Relaxed structures: In0.625Al0.0625Ga0.3125As/In0.4375Al0.4375Ga0.125As on InP(001)

Each layer is strained to the substrate's lattice, and an alloy is one quasirandom cell.

A superlattice of the two layers (Al13As48Ga9In26), relaxed in r2SCAN:
96
Lattice="8.3226 0 0 0 8.3226 0 0 0 35.2888" pbc="T T T"
Ga 0.014 4.17 0.676
Al 4.148 4.166 0.71
In 0.012 8.306 0.723
Ga 4.145 8.31 0.708
As 6.246 4.167 2.024
As 6.126 0.001 2.146
As 2.078 4.147 2.057
As 2.193 0.016 2.18
In 2.118 2.126 3.723
In 6.202 2.127 3.687
In 2.119 6.202 3.666
In 6.203 6.203 3.66
As 8.312 2.076 5.236
As 8.32 6.244 5.16
As 4.163 6.139 5.282
As 4.171 2.197 5.358
Ga 4.164 4.21 6.776
In 8.32 4.198 6.764
In 4.164 8.293 6.776
In 8.32 8.282 6.771
As 2.185 4.256 8.232
As 6.138 4.257 8.235
As 2.078 8.223 8.347
As 6.244 8.222 8.35
In 2.12 2.112 9.746
In 6.203 2.113 9.746
Ga 2.117 6.203 9.744
Ga 6.206 6.203 9.744
As 8.321 6.128 11.076
As 8.322 2.191 11.245
As 4.164 6.232 11.186
As 4.162 2.069 11.359
Al 4.164 4.185 12.613
Ga 8.32 4.201 12.621
Ga 4.164 8.276 12.636
In 8.319 8.28 12.606
As 2.096 4.187 13.956
As 6.226 4.18 13.972
As 2.174 8.303 14.062
As 6.148 8.31 14.077
In 2.12 2.117 15.57
In 6.199 2.116 15.607
In 2.123 6.211 15.606
In 6.199 6.212 15.614
As 0.018 2.172 17.119
As 0.003 6.148 17.115
As 4.137 2.08 17.251
As 4.158 6.243 17.251
Al 0.02 4.17 18.537
Al 4.144 4.168 18.574
In 0.022 8.313 18.585
Al 4.141 8.311 18.61
As 6.253 4.16 19.851
As 2.072 4.25 19.935
As 6.148 0.009 20.013
As 2.175 8.235 20.096
In 2.094 2.137 21.507
In 6.232 2.144 21.511
Al 2.093 6.185 21.471
In 6.231 6.187 21.502
As 0.116 6.146 22.94
As 4.042 6.124 22.96
As 0.003 2.179 23.07
As 4.162 2.185 23.091
Ga 0.042 4.2 24.464
Al 4.134 4.193 24.466
In 0.039 8.288 24.47
In 4.123 8.282 24.469
As 6.235 4.279 25.783
As 2.1 4.173 25.895
As 6.244 8.22 25.981
As 2.079 0.007 26.093
In 6.223 2.142 27.337
Al 2.093 6.202 27.34
Al 6.229 6.194 27.329
Ga 2.092 2.14 27.351
As 0.001 6.119 28.65
As 4.16 6.223 28.723
As 4.051 2.093 28.844
As 0.103 2.193 28.774
Al 4.128 4.196 30.145
In 0.036 8.279 30.146
Al 4.121 8.282 30.142
Al 0.039 4.199 30.172
As 6.23 4.166 31.43
As 6.137 8.32 31.53
As 2.101 4.286 31.563
As 2.183 8.204 31.66
In 2.12 2.112 33.054
In 6.2 2.115 33.052
Al 2.12 6.212 33.101
In 6.202 6.21 33.066
As 0.088 6.154 34.499
As 8.32 2.164 34.563
As 4.071 6.225 34.619
As 4.16 2.088 34.68
